Relaxed structures: amorphous Zr66Ge25Pb9 oxide

A learned potential made each cell by melting and quenching, and DFT then relaxed it at 0 K.

A cell of the glass, with its volume free (Ge9O67Pb3Zr23), relaxed in r2SCAN+rVV10:
102
Lattice="11.1245 0 0 0 11.1245 0 0 0 11.1245" pbc="T T T"
O 5.962 10.16 0.006
O 0.674 2.941 0.069
Zr 9.056 6.9 0.093
O 10.718 0.465 0.367
O 8.97 2.835 0.449
Zr 8.79 0.72 0.648
O 6.131 1.831 0.611
O 1.944 10.24 0.578
O 10.204 8.265 0.822
Zr 4.064 9.953 0.836
Ge 7.04 9.03 1.077
Zr 2.334 3.867 1.205
O 7.404 7.249 1.347
Zr 0.9 8.664 1.34
O 6.596 4.549 1.445
O 3.625 5.52 1.592
O 3.119 8.17 1.587
O 2.234 1.78 1.697
O 8.109 10.273 1.722
Ge 6.649 2.833 1.92
O 9.486 5.922 2.147
O 5.548 8.921 2.155
O 0.585 4.054 2.438
O 1.174 6.74 2.459
O 8.003 1.904 2.63
O 4.149 11.043 2.767
Ge 11.011 5.602 2.901
Pb 10.74 1.989 2.958
Zr 3.271 6.767 3.211
O 0.832 9.439 3.162
O 3.13 3.541 3.393
O 5.807 2.841 3.486
Zr 3.073 1.457 3.588
Pb 7.36 6.535 3.56
O 4.847 5.827 4.087
Zr 5.119 9.705 4.125
O 1.368 0.759 4.394
O 3.595 8.461 4.442
O 7.933 4.517 4.616
O 6.996 9.157 4.607
Ge 0.623 10.283 4.643
Zr 7.6 2.485 4.701
O 9.6 2.619 4.731
O 10.919 5.398 4.683
O 10.029 10.52 4.817
Zr 4.469 4.01 4.927
O 2.217 6.517 4.983
O 3.954 1.977 5.33
Zr 8.439 9.822 5.766
O 4.812 10.739 5.752
Zr 9.513 4.37 5.888
O 7.372 0.834 5.968
Ge 2.456 7.993 6.022
O 1.44 9.451 5.971
O 6.027 3.257 6.135
Zr 1.295 5.193 6.342
O 9.217 8.067 6.337
O 0.338 3.297 6.463
O 3.16 4.405 6.484
Zr 5.319 1.271 6.771
O 8.422 3.09 6.995
O 8.043 5.684 7.146
O 3.829 8.256 7.104
O 10.414 0.9 7.303
O 10.522 5.601 7.349
O 1.437 7.045 7.302
Ge 9.265 6.892 7.611
O 8.206 10.337 7.712
O 5.226 5.344 7.798
Ge 0.279 2.235 7.895
Zr 8.581 1.228 8.007
Zr 6.879 4.195 8.042
O 4.14 2.313 8.14
O 6.571 8.187 8.18
O 1.425 4.418 8.449
O 6.7 2.13 8.51
Zr 4.889 7.232 8.488
Pb 3.094 10.17 8.548
O 5.331 11.093 8.552
Zr 3.422 4.143 8.689
O 1.461 1.448 8.919
O 10.048 2.783 9.027
O 3.137 6.196 9.1
O 9.898 7.37 9.17
Zr 6.945 9.815 9.246
Zr 0.785 6.253 9.306
O 8.172 0.413 9.917
O 5.542 3.901 9.852
O 7.711 5.343 9.918
Zr 5.069 1.756 9.986
O 4.03 8.632 10.048
O 10.367 5.276 10.521
O 3.652 0.418 10.62
O 3.339 3.03 10.607
Ge 10.252 3.531 10.644
O 5.286 6.515 10.631
O 1.395 7.729 10.553
O 7.899 8.62 10.575
Ge 6.291 5.12 10.923
Zr 1.543 1.052 10.981
O 1.815 5.295 10.977
Zr 3.226 6.791 11.109

A cell of the glass, with its volume free (Ge8O65Pb3Zr23), relaxed in r2SCAN+rVV10:
99
Lattice="10.8304 0 0 0 10.8304 0 0 0 10.8304" pbc="T T T"
O 4.531 6.521 0.005
O 6.1 4.437 0.129
Ge 3.153 0.695 0.209
O 7.404 0.653 0.398
O 3.608 2.426 0.397
O 2.028 5.074 0.366
Zr 0.996 6.95 0.457
O 8.599 3.46 0.59
O 7.889 8.723 0.822
Zr 9.228 1.546 1.005
O 10.37 5.551 1.021
Zr 6.161 10.01 1.072
O 4.127 8.839 1.206
O 2.188 0.114 1.558
Zr 0.887 3.994 1.64
Zr 7.626 4.895 1.591
Ge 9.588 8.804 1.601
O 4.203 4.663 1.662
Zr 4.412 6.628 2.034
O 2.434 7.059 1.971
O 0.561 8.582 1.975
O 0.164 2.111 2.08
O 9.439 10.512 2.074
O 5.145 0.776 2.326
O 6.542 6.693 2.295
Zr 4.625 2.811 2.398
Zr 2.553 9.05 2.613
O 2.444 3.086 2.772
O 6.48 3.636 2.765
O 8.575 1.927 2.945
O 9.097 7.69 2.965
O 6.997 9.645 3.159
O 8.65 4.895 3.325
Ge 7.351 7.904 3.291
Zr 1.425 1.209 3.392
O 0.827 4.972 3.474
O 4.536 8.213 3.511
O 2.934 10.7 3.944
Zr 8.772 0.305 4.056
O 3.725 5.765 4.065
O 10.826 0.156 4.273
O 4.272 2.479 4.331
Zr 5.048 0.494 4.481
Zr 10.122 5.762 4.503
Zr 7.69 3.294 4.552
O 6.855 1.284 4.71
Zr 2.505 4.168 4.685
O 2.299 8.25 4.784
Ge 3.802 7.375 4.891
O 7.298 7.317 4.961
O 1.393 2.419 5.098
O 10.519 7.458 5.446
O 9.094 1.843 5.536
O 9.251 4.347 5.636
O 6.388 4.252 5.728
O 5.875 9.653 5.676
O 0.923 4.884 5.976
O 8.691 9.644 5.957
Pb 2.046 10.26 6.231
O 4.133 0.475 6.344
Zr 10.635 2.928 6.273
O 4.769 7.152 6.296
Ge 7.191 8.496 6.279
O 3.353 4.592 6.521
Ge 9.877 8.404 6.72
Zr 5.219 5.261 6.921
Ge 5.198 10.195 7.339
O 8.536 7.487 7.402
O 0.319 1.303 7.5
O 0.364 8.997 7.692
Pb 8.486 0.7 7.869
Zr 1.735 5.177 7.95
O 6.567 8.926 7.862
O 6.208 0.65 8.003
O 3.881 9.277 8.077
O 10.798 3.786 8.158
O 6.396 6.401 8.452
O 5.202 4.176 8.683
O 8.129 3.976 8.763
O 3.185 6.295 8.799
O 2.455 3.581 8.975
O 8.994 9.597 8.995
Zr 0.965 2.126 9.19
O 0.359 6.104 9.279
Ge 6.812 4.966 9.399
Zr 7.702 8.052 9.517
O 2.083 0.458 9.637
Zr 0.197 9.701 9.597
Pb 5.959 1.898 9.82
Zr 9.76 4.707 9.845
Zr 3.934 8.194 9.8
O 10.366 0.72 10.218
O 1.909 8.524 10.204
O 5.942 8.729 10.226
Zr 3.873 4.618 10.366
O 8.096 6.047 10.408
O 4.661 0.014 10.516
O 0.12 3.224 10.654
O 10.145 8.223 10.747

A cell of the glass, with its volume free (Ge9O65Pb3Zr22), relaxed in r2SCAN+rVV10:
99
Lattice="10.9355 0 0 0 10.9355 0 0 0 10.9355" pbc="T T T"
O 4.178 2.63 0.023
Zr 0.752 9.895 0.041
Zr 4.082 0.361 0.246
O 5.29 7.234 0.466
O 8.551 0.588 0.905
Pb 8.663 5.496 0.94
O 9.993 3.084 0.973
O 8.357 7.713 0.952
Zr 6.122 3.15 1.129
O 3.898 9.583 1.19
O 5.855 1.026 1.28
O 1.632 3.57 1.347
O 0.685 8.359 1.387
Ge 3.172 2.922 1.514
O 6.489 5.065 1.642
O 0.059 5.586 1.673
O 0.585 10.908 1.807
O 6.672 9.507 2.032
O 3.189 6.073 2.136
O 3.215 1.286 2.193
O 4.454 3.687 2.42
Zr 7.472 0.412 2.469
Zr 1.409 6.793 2.54
Ge 8.002 8.422 2.474
O 7.35 2.563 2.701
Zr 0.012 3.6 2.67
Ge 4.094 8.991 2.82
Zr 5.027 5.767 2.928
O 9.109 9.732 3.005
O 9.139 4.764 3.185
O 5.174 7.723 3.263
Zr 0.49 9.67 3.286
O 2.443 8.626 3.364
O 4.62 10.428 3.831
O 9.702 2.369 3.965
O 0.981 5.165 3.99
O 8.123 7.485 3.965
O 10.913 7.682 3.96
Zr 3.18 1.123 4.244
O 1.392 2.609 4.162
Ge 8.011 3.544 4.153
O 6.469 4.66 4.23
O 1.584 0.077 4.558
Zr 10.01 6.024 4.799
O 7.174 10.386 4.753
O 4.166 5.55 4.971
O 10.262 10.352 5.031
O 3.715 2.818 5.193
O 6.905 2.482 5.324
Zr 8.771 9.092 5.25
Zr 0.01 1.323 5.371
Ge 5.529 10.131 5.484
Zr 1.957 4.16 5.586
O 8.816 4.435 5.581
Zr 5.361 3.915 5.766
O 5.386 8.456 5.923
O 4.026 0.153 6.076
O 9.309 7.287 6.252
O 0.265 5.179 6.351
O 9.323 1.846 6.487
O 0.885 2.739 6.726
Zr 4.484 6.886 6.683
Zr 7.467 1.594 7.132
O 6.007 5.347 7.142
O 2.62 7.456 7.107
O 6.172 10.88 7.087
O 3.398 4.564 7.174
Zr 9.892 3.803 7.261
O 8.862 9.478 7.318
O 0.209 0.276 7.543
O 5.398 2.419 7.643
Ge 4.583 0.717 7.729
O 7.851 3.387 7.903
O 3.072 1.625 8.079
Zr 9.408 7.497 8.286
O 9.23 5.367 8.447
Ge 9.752 10.568 8.499
O 4.879 7.414 8.618
O 0.367 6.928 8.698
Ge 1.987 7.567 8.731
O 8.364 0.73 8.84
Zr 3.819 3.506 8.808
Zr 7.165 5.038 8.815
Zr 1.164 1.599 8.911
O 10.398 2.878 9.08
O 7.618 7.028 9.183
O 4.822 0.065 9.355
O 2.012 3.42 9.473
O 2.058 9.048 9.609
O 10.028 9.128 9.561
O 5.172 4.87 9.775
O 2.729 6.296 9.851
O 10.621 0.54 10.031
Ge 4.485 6.534 10.077
Pb 0.538 4.928 10.315
O 2.159 0.596 10.502
Zr 9.078 1.991 10.532
O 7.407 3.319 10.48
Pb 6.688 8.798 10.467

A cell of the glass, with its volume free (Ge9O67Pb3Zr23), relaxed in r2SCAN+rVV10:
102
Lattice="11.0412 0 0 0 11.0412 0 0 0 11.0412" pbc="T T T"
O 2.265 1.987 0.301
O 9.635 5.315 0.323
O 4.008 4.042 0.424
O 1.204 6.758 0.468
Zr 1.167 0.366 0.696
Ge 5.094 5.353 0.678
O 6.775 0.669 0.796
O 1.092 4.307 0.818
O 9.623 7.911 0.83
O 6.83 5.037 0.864
O 8.944 10.334 0.941
O 2.98 10.448 1.209
Zr 8.37 6.136 1.572
O 0.453 9.568 1.617
Zr 4.805 0.398 1.651
O 4.748 6.518 1.9
Zr 2.209 3.044 2.087
Ge 7.816 0.651 2.239
O 4.125 2.221 2.189
Zr 1.009 5.834 2.273
O 9.061 1.915 2.403
O 5.215 9.547 2.393
O 0.973 1.314 2.501
Zr 9.624 9.08 2.539
O 7.954 7.776 2.811
O 2.67 4.861 2.852
O 2.234 7.313 3.018
Zr 2.991 9.215 3.009
O 0.153 3.988 3.09
O 8.348 4.624 3.086
O 6.29 1.086 3.165
O 10.378 6.75 3.211
Ge 9.594 3.357 3.309
O 8.139 10.317 3.313
O 3.655 0.225 3.763
O 5.242 4.248 3.847
Zr 3.993 6.132 3.804
Zr 6.283 8.597 3.807
Zr 4.922 2.254 4.093
O 2.546 2.615 4.279
O 4.214 8.205 4.33
Zr 1.401 0.721 4.443
O 6.109 6.584 4.366
O 1.647 9.814 4.355
O 9.89 8.738 4.655
Zr 6.967 4.844 4.864
Ge 10.01 6.982 4.941
O 10.477 0.329 5.128
O 9.562 3.099 5.052
O 6.838 2.707 5.289
O 3.249 5.208 5.546
O 8.811 5.812 5.483
O 6.263 9.346 5.666
Ge 9.907 9.892 6.033
O 4.429 2.003 6.076
Pb 4.038 10.421 6.09
Zr 8.618 1.703 6.227
Zr 2.541 3.348 6.206
O 8.374 10.711 6.297
O 1.735 1.222 6.417
O 0.001 6.774 6.351
O 0.744 3.962 6.663
O 6.083 4.926 6.717
Zr 9.994 4.66 6.964
O 8.93 8.437 7.064
Zr 5.83 2.962 7.244
O 8.37 3.5 7.333
O 0.095 9.529 7.273
Pb 4.169 6.072 7.479
Zr 7.049 9.589 7.493
O 7.041 1.26 7.636
O 10.128 1.331 7.69
O 3.883 3.736 7.791
O 2.649 9.885 7.878
Ge 10.373 7.719 7.959
Zr 1.119 0.213 8.105
O 6.343 7.837 8.285
O 9.681 6.054 8.439
O 5.345 10.544 8.381
O 2.699 1.214 8.914
O 10.36 3.717 9.144
O 0.742 7.246 9.057
Ge 9.895 2.027 9.306
O 5.645 2.795 9.317
O 2.07 4.32 9.385
O 7.637 10.161 9.526
O 9.863 8.786 9.556
Zr 3.656 10.318 9.579
Zr 6.562 0.963 9.725
Pb 7.943 4.583 9.688
Zr 3.473 2.927 9.802
Ge 5.834 7.707 9.946
O 0.017 0.942 10.041
O 8.327 2.102 10.048
Zr 0.515 5.204 10.119
O 5.206 6.06 10.057
O 1.532 10.004 10.125
O 4.547 8.739 10.437
O 4.659 0.785 10.62
Ge 8.521 9.14 10.7
Zr 0.446 8.418 10.805
O 7.305 7.8 10.974

A cell of the glass, with its volume free (Ge8O65Pb3Zr23), relaxed in r2SCAN+rVV10:
99
Lattice="10.9354 0 0 0 10.9354 0 0 0 10.9354" pbc="T T T"
O 9.935 8.399 0.046
Zr 5.11 2.368 0.148
O 9.25 10.839 0.162
O 1.987 6.219 0.416
Zr 2.678 10.295 0.418
O 6.664 8.803 0.531
O 8.426 3.155 0.575
O 3.205 3.445 0.624
Ge 10.107 3.759 0.989
O 3.455 8.435 1.066
O 1.475 1.073 1.195
Ge 7.435 4.675 1.209
Zr 0.612 7.611 1.254
Ge 2.523 4.872 1.448
Zr 8.597 9.235 1.372
O 5.832 0.888 1.466
O 5.966 3.685 1.567
O 0.806 4.167 1.701
Zr 5.147 7.446 1.683
O 1.146 9.522 1.857
O 4.058 5.695 2.05
O 8.952 4.84 2.237
O 6.773 6.144 2.212
O 9.775 7.675 2.374
O 10.24 2.388 2.514
O 3.378 10.625 2.504
Zr 0.367 0.403 2.699
O 9.39 10.524 2.83
Ge 4.869 0.582 2.858
O 1.743 7.194 3.049
Zr 4.728 4.052 3.24
O 2.561 4.271 3.302
O 7.719 8.665 3.328
O 4.704 8.433 3.419
O 4.209 2.106 3.491
Zr 8.393 6.555 3.577
Zr 2.519 9.009 3.589
Zr 0.701 3.362 3.705
O 1.226 1.482 4.199
Pb 8.409 2.324 4.22
O 0.336 5.285 4.267
O 0.557 9.738 4.276
O 5.731 10.896 4.25
O 6.342 3.667 4.356
Zr 9.508 9.369 4.621
O 4.392 5.383 4.8
Zr 2.304 5.884 4.823
Zr 6.178 8.895 4.845
O 6.675 6.918 4.93
O 8.35 5.001 5.052
O 9.511 7.366 5.1
O 3.006 7.721 5.288
O 10.348 3.192 5.415
O 2.885 10.234 5.435
O 9.496 0.367 5.661
Zr 6.239 5.111 5.718
Pb 4.272 1.315 5.857
O 7.815 9.499 5.945
Zr 10.133 5.277 5.959
O 2.153 4.352 6.204
O 0.826 6.698 6.253
Pb 0.46 1.282 6.462
Ge 3.449 8.95 6.475
O 5.149 9.047 6.628
O 6.449 1.249 6.811
O 4.919 3.574 6.769
Zr 8.058 0.099 7.272
O 6.936 4.861 7.637
Ge 0.876 7.719 7.622
Zr 3.232 4.076 7.891
O 10.113 5.03 7.943
O 2.48 8.516 7.886
O 10.604 8.911 7.856
O 8.417 2.312 8.117
Zr 6.47 2.865 8.101
O 2.821 2.198 8.43
O 3.868 6.034 8.45
O 9.707 0.321 8.565
O 6.534 7.668 8.786
O 1.087 6.675 9.025
O 7.176 10.302 8.981
Zr 5.941 5.845 9.239
O 5.051 3.758 9.416
O 1.562 4.115 9.371
Ge 0.166 5.169 9.359
Ge 6.13 9.096 9.7
O 4.349 9.257 9.73
Zr 10.668 9.874 9.709
O 1.31 0.184 9.801
Zr 3.131 7.442 9.897
Zr 8.778 1.632 10.035
O 6.701 1.88 9.951
Zr 1.836 2.166 10.259
O 1.493 8.71 10.438
O 10.633 2.574 10.545
O 7.298 5.353 10.562
O 3.673 1.036 10.707
O 4.822 6.68 10.736
O 10.253 5.315 10.875

A cell of the glass, with its volume free (Ge9O67Pb3Zr23), relaxed in r2SCAN+rVV10:
102
Lattice="11.1222 0 0 0 11.1222 0 0 0 11.1222" pbc="T T T"
O 8.147 5.818 0.039
O 6.535 7.731 0.114
O 2.156 11.003 0.297
Zr 3.367 3.672 0.538
O 4.594 9.188 0.917
Zr 4.042 0.103 1.033
O 6.99 2.71 0.984
O 8.337 9.827 0.955
O 4.492 2.086 1.095
O 1.468 2.724 1.193
O 10.256 4.367 1.224
O 2.3 5.249 1.337
Ge 0.986 8.158 1.399
O 10.439 7.478 1.55
Zr 7.901 0.782 1.594
Zr 0.822 0.732 1.65
O 4.668 4.551 1.827
Zr 9.047 5.894 1.777
O 9.868 1.487 1.855
O 0.282 9.753 1.912
Zr 6.458 8.899 2.006
O 5.99 11.042 2.094
Zr 0.81 4.388 2.441
O 2.759 0.57 2.535
O 5.44 7.165 2.529
O 2.049 7.518 2.61
Zr 6.192 3.536 2.775
O 8.083 7.692 2.795
Zr 9.614 9.168 2.843
Zr 3.657 6.102 2.887
O 7.589 5.031 2.961
O 7.722 1.885 3.371
O 8.18 10.523 3.36
O 10.443 5.649 3.471
O 0.444 0.595 3.695
O 0.35 3.126 3.953
O 2.23 4.996 3.968
Zr 9.781 1.843 4.128
O 5.401 2.263 4.105
O 5.954 9.076 4.091
Zr 6.734 6.638 4.219
Zr 6.445 0.344 4.329
O 5.264 5.163 4.254
Zr 2.343 0.35 4.493
O 2.587 9.421 4.482
O 10.365 9.063 4.635
O 4.516 11.016 4.695
O 3.863 7.26 4.796
Ge 4.287 9.107 4.94
Ge 9.791 5.094 5.034
O 2.856 2.215 5.061
O 9.133 3.474 5.149
Pb 1.161 7.611 5.117
O 8.409 6.096 5.421
O 9.647 0.582 5.576
Zr 1.524 3.748 5.632
Zr 4.684 2.656 6.049
O 6.809 1.339 6.076
O 0.082 5.177 6.072
O 6.147 7.073 6.13
Zr 4.456 5.876 6.337
O 7.851 9.351 6.409
O 3.263 4.23 6.492
Zr 9.726 9.954 6.512
O 2.403 11.066 6.553
O 5.766 4.284 6.713
O 4.639 9.262 6.674
O 0.747 2.408 6.989
O 10.705 8.164 7.088
Ge 1.278 0.871 7.538
O 4.437 1.465 7.548
Pb 7.77 4.694 7.504
Zr 6.446 8.552 7.599
Ge 7.22 0.893 7.725
O 3.431 6.779 7.717
O 0.08 10.762 7.939
O 6.168 10.692 8.128
O 8.749 0.127 8.181
Zr 4.032 10.723 8.209
O 6.644 6.583 8.631
O 7.01 2.377 8.665
Ge 10.678 7.484 8.684
O 2.448 9.153 8.705
O 2.211 0.698 9.032
O 9.327 6.451 9.006
O 1.032 6.594 9.046
Ge 2.599 7.415 9.121
O 4.976 8.911 9.173
O 7.911 8.741 9.291
O 10.499 8.927 9.751
Ge 7.792 7.01 9.907
Zr 1.077 10.213 9.888
O 4.512 3.602 10.062
Zr 8.937 10.344 10.075
O 4.741 0.448 10.222
Zr 5.839 2.158 10.359
O 3.693 6.834 10.446
O 7.813 0.844 10.674
Ge 4.904 8.076 10.673
O 10.688 0.298 10.777
Pb 9.784 2.723 10.802
O 1.648 8.432 10.963
